Relaxed structures from a DFT study of these cases:
- a 2-atom In cluster on hydroxylated α-Al2O3(0001), with 15.3 bridging OH per nm²
- a single In adatom on hydroxylated α-Al2O3(0001), with 15.3 bridging OH per nm²
- a 3-atom In cluster on hydroxylated α-Al2O3(0001), with 15.3 bridging OH per nm²
- a 4-atom In cluster on hydroxylated α-Al2O3(0001), with 15.3 bridging OH per nm²
- a 5-atom In cluster on hydroxylated α-Al2O3(0001), with 15.3 bridging OH per nm²
- a 6-atom In cluster on hydroxylated α-Al2O3(0001), with 15.3 bridging OH per nm²

They can include metastable forms and reference structures, such as a clean host or a free molecule. Learned potentials proposed many of the starting structures, and made any amorphous part.

A slab (Al49H21In6O84), relaxed in PBEsol with the first 35 atoms held:
160
Lattice="12.5758 0 0 -6.2879 10.891 0 0 0 26" pbc="T T F"
Al 0.001 0 2
Al 8.085 1.556 2
Al 3.594 3.112 2
Al -0.897 4.668 2
Al 7.187 6.224 2
Al 2.696 7.78 2
Al -1.796 9.336 2
O 11.002 0.59 2.137
O 1.299 1.069 2.137
O 3.871 1.453 2.137
O 6.511 2.146 2.137
O 9.383 2.625 2.137
O -0.621 3.009 2.137
O 2.019 3.702 2.137
O 4.892 4.181 2.137
O 7.464 4.565 2.137
O -2.472 5.258 2.137
O 0.401 5.737 2.137
O 2.972 6.121 2.137
O 5.612 6.814 2.137
O -4.091 7.293 2.137
O -1.519 7.677 2.137
O 1.121 8.369 2.137
O 3.994 8.848 2.137
O 6.565 9.233 2.137
O -3.37 9.925 2.137
O -0.498 10.404 2.137
O 2.074 10.788 2.137
Al 5.39 1.038 3.002
Al 0.899 2.594 3.002
Al 8.984 4.149 3.002
Al 4.492 5.705 3.002
Al 0.001 7.261 3.002
Al -4.49 8.817 3.002
Al 3.594 10.373 3.002
Al 2.695 0.52 3.293
Al 10.78 2.075 3.294
Al 6.289 3.63 3.293
Al 1.797 5.186 3.294
Al -2.696 6.741 3.292
Al 5.393 8.3 3.292
Al 0.898 9.856 3.292
O 4.276 0.067 4.291
O 6.788 0.554 4.291
O 9.598 0.932 4.291
O -0.216 1.627 4.291
O 2.297 2.118 4.289
O 5.109 2.488 4.289
O 7.867 3.176 4.29
O 10.379 3.666 4.287
O 0.617 4.05 4.292
O 3.375 4.736 4.293
O 5.887 5.223 4.286
O 8.7 5.598 4.286
O -1.114 6.29 4.291
O 1.397 6.783 4.291
O 4.209 7.155 4.286
O 6.97 7.847 4.286
O -3.093 8.334 4.285
O -0.28 8.71 4.293
O 2.477 9.404 4.289
O 4.993 9.896 4.286
O -4.77 10.27 4.285
Al 2.698 7.781 5.15
Al 0.007 0.003 5.167
Al 8.083 1.554 5.171
Al 3.596 3.11 5.17
Al -0.903 4.664 5.164
Al 7.187 6.221 5.163
Al -1.799 9.332 5.163
Al 5.385 1.034 5.627
Al 0.897 2.598 5.629
Al 8.974 4.142 5.626
Al 4.491 5.703 5.622
Al -0.004 7.265 5.623
Al -4.492 8.818 5.62
Al 3.6 10.383 5.62
O 8.364 0.112 6.492
O 11.192 0.483 6.487
O 1.12 0.967 6.485
O 3.868 1.681 6.483
O 6.695 2.026 6.488
O 9.195 2.512 6.49
O -0.62 3.241 6.484
O 2.198 3.599 6.5
O 4.701 4.075 6.489
O 7.454 4.783 6.479
O -2.292 5.14 6.479
O 0.213 5.649 6.502
O 2.966 6.347 6.484
O 5.799 6.703 6.473
O 8.291 7.182 6.473
O -1.529 7.887 6.485
O 1.317 8.264 6.5
O 3.826 8.747 6.47
O 6.572 9.466 6.474
O -3.182 9.811 6.477
O -0.682 10.282 6.486
Al 2.705 0.515 7.417
Al 10.783 2.075 7.42
Al 6.287 3.621 7.416
Al 1.79 5.197 7.424
Al -2.734 6.724 7.406
Al 5.429 8.308 7.409
Al 0.898 9.855 7.405
Al -0.926 4.69 7.747
Al 2.757 7.804 7.713
Al -1.82 9.336 7.743
Al -0.011 0.031 7.757
Al 8.059 1.569 7.766
Al 3.564 3.138 7.759
Al 7.144 6.237 7.751
O 6.905 0.415 8.612
O 9.608 1.074 8.599
O 2.439 2.001 8.645
O 5.106 2.642 8.599
O 10.521 3.553 8.637
O 0.621 4.255 8.617
O 6.008 5.103 8.632
H 3.969 5.297 8.635
O 8.676 5.734 8.591
O 4.273 7.302 8.556
O 6.786 7.779 8.642
O -2.967 8.22 8.624
O -0.245 8.783 8.604
O 5.133 9.785 8.62
H 3.074 10.009 8.601
O -4.755 10.426 8.59
O -2.2 10.866 8.646
H 4.852 0.601 8.663
O -0.416 1.556 8.659
H 0.354 2.172 8.689
O 7.652 3.095 8.664
H 8.411 3.727 8.686
O 3.177 4.701 8.655
O -1.395 6.191 8.663
O 1.608 6.739 8.708
H -0.814 6.977 8.725
H 0.802 7.316 8.728
H 7.566 8.384 8.659
O 2.339 9.339 8.666
H 7.121 0.174 9.533
H 9.773 1.314 9.522
H 2.844 1.701 9.476
H 5.289 2.897 9.514
H -1.652 3.263 9.472
H 0.73 4.543 9.542
H 6.41 4.823 9.471
H 8.882 6.006 9.497
H 4.38 7.502 9.508
H -2.655 8.014 9.527
H 5.468 9.48 9.48
H -4.58 10.657 9.512
H -0.203 9.047 9.561
In 2.357 6.201 10.968
In 2.72 9.093 11.175
In -0.685 6.956 11.73
In -0.069 9.636 12.228
In 1.161 6.156 13.774
In 1.928 8.958 14.191

A slab (Al49H21In6O84), relaxed in rev-vdW-DF2 with the first 35 atoms held:
160
Lattice="12.5758 0 0 -6.2879 10.891 0 0 0 26" pbc="T T F"
Al 0.001 0 2
Al 8.085 1.556 2
Al 3.594 3.112 2
Al -0.897 4.668 2
Al 7.187 6.224 2
Al 2.696 7.78 2
Al -1.796 9.336 2
O 11.002 0.59 2.137
O 1.299 1.069 2.137
O 3.871 1.453 2.137
O 6.511 2.146 2.137
O 9.383 2.625 2.137
O -0.621 3.009 2.137
O 2.019 3.702 2.137
O 4.892 4.181 2.137
O 7.464 4.565 2.137
O -2.472 5.258 2.137
O 0.401 5.737 2.137
O 2.972 6.121 2.137
O 5.612 6.814 2.137
O -4.091 7.293 2.137
O -1.519 7.677 2.137
O 1.121 8.369 2.137
O 3.994 8.848 2.137
O 6.565 9.233 2.137
O -3.37 9.925 2.137
O -0.498 10.404 2.137
O 2.074 10.788 2.137
Al 5.39 1.038 3.002
Al 0.899 2.594 3.002
Al 8.984 4.149 3.002
Al 4.492 5.705 3.002
Al 0.001 7.261 3.002
Al -4.49 8.817 3.002
Al 3.594 10.373 3.002
Al 2.695 0.52 3.301
Al 10.78 2.075 3.301
Al 6.289 3.631 3.301
Al 1.797 5.186 3.302
Al -2.696 6.741 3.3
Al 5.392 8.299 3.3
Al 0.899 9.856 3.3
O 4.275 0.066 4.3
O 6.79 0.554 4.3
O 9.598 0.933 4.301
O -0.216 1.626 4.301
O 2.298 2.117 4.299
O 5.108 2.49 4.299
O 7.866 3.175 4.301
O 10.381 3.666 4.296
O 0.616 4.051 4.302
O 3.374 4.735 4.304
O 5.889 5.223 4.295
O 8.7 5.599 4.296
O -1.115 6.289 4.301
O 1.399 6.782 4.302
O 4.208 7.157 4.297
O 6.969 7.846 4.296
O -3.091 8.334 4.294
O -0.28 8.711 4.302
O 2.476 9.402 4.3
O 4.994 9.895 4.296
O -4.771 10.271 4.295
Al 0.007 0.003 5.182
Al 8.084 1.555 5.185
Al 3.596 3.11 5.183
Al -0.903 4.665 5.178
Al 7.187 6.221 5.178
Al 2.698 7.781 5.167
Al -1.799 9.332 5.176
Al 5.386 1.035 5.643
Al 0.898 2.598 5.646
Al 8.974 4.143 5.643
Al 4.492 5.703 5.639
Al -0.004 7.265 5.639
Al -4.492 8.818 5.636
Al 3.6 10.382 5.636
O 8.364 0.112 6.511
O 11.19 0.485 6.507
O 1.121 0.968 6.506
O 3.868 1.677 6.505
O 6.694 2.029 6.507
O 9.198 2.514 6.51
O -0.621 3.239 6.506
O 2.198 3.599 6.518
O 4.704 4.075 6.508
O 7.455 4.781 6.503
O -2.293 5.142 6.499
O 0.215 5.649 6.524
O 2.967 6.346 6.508
O 5.799 6.705 6.492
O 8.293 7.183 6.493
O -1.528 7.886 6.507
O 1.314 8.263 6.523
O 3.825 8.748 6.493
O 6.572 9.464 6.495
O -3.183 9.814 6.495
O -0.679 10.284 6.505
Al 2.705 0.515 7.444
Al 10.784 2.075 7.447
Al 6.288 3.622 7.444
Al 1.792 5.196 7.45
Al -2.732 6.725 7.431
Al 5.427 8.308 7.434
Al 0.901 9.856 7.43
Al 2.753 7.802 7.746
Al -0.01 0.031 7.783
Al 8.061 1.571 7.789
Al 3.566 3.136 7.783
Al -0.924 4.689 7.773
Al 7.145 6.237 7.777
Al -1.82 9.338 7.765
O 6.907 0.423 8.639
O 9.607 1.079 8.631
O 5.106 2.642 8.63
O 0.622 4.251 8.642
O 8.677 5.74 8.623
O 4.272 7.305 8.586
O -2.97 8.226 8.648
O -0.249 8.795 8.638
O 5.132 9.789 8.648
H 3.07 9.999 8.639
O -4.756 10.427 8.622
H 4.847 0.599 8.706
O -0.416 1.554 8.691
O 2.435 2.007 8.674
H 0.349 2.17 8.733
O 7.654 3.092 8.695
O 10.516 3.559 8.665
H 8.41 3.723 8.732
O 3.179 4.694 8.681
O 6.004 5.11 8.66
H 3.965 5.29 8.674
O -1.391 6.189 8.692
O 1.617 6.733 8.75
O 6.785 7.776 8.674
H 7.561 8.381 8.702
O 2.334 9.337 8.695
O -2.2 10.864 8.677
H -0.803 6.963 8.761
H 0.813 7.301 8.779
H 2.801 1.734 9.53
H -1.695 3.296 9.525
H 6.366 4.855 9.524
H 8.871 5.997 9.537
H 4.406 7.489 9.535
H 5.447 9.512 9.525
H -4.582 10.639 9.55
H 7.117 0.204 9.566
H 9.769 1.309 9.558
H 5.285 2.875 9.552
H 0.735 4.512 9.572
H -2.688 8.034 9.562
H -0.214 9.072 9.586
In 2.366 6.177 11.087
In 2.725 9.132 11.282
In -0.784 6.942 11.812
In -0.161 9.677 12.302
In 1.059 6.141 13.936
In 1.813 9.004 14.366
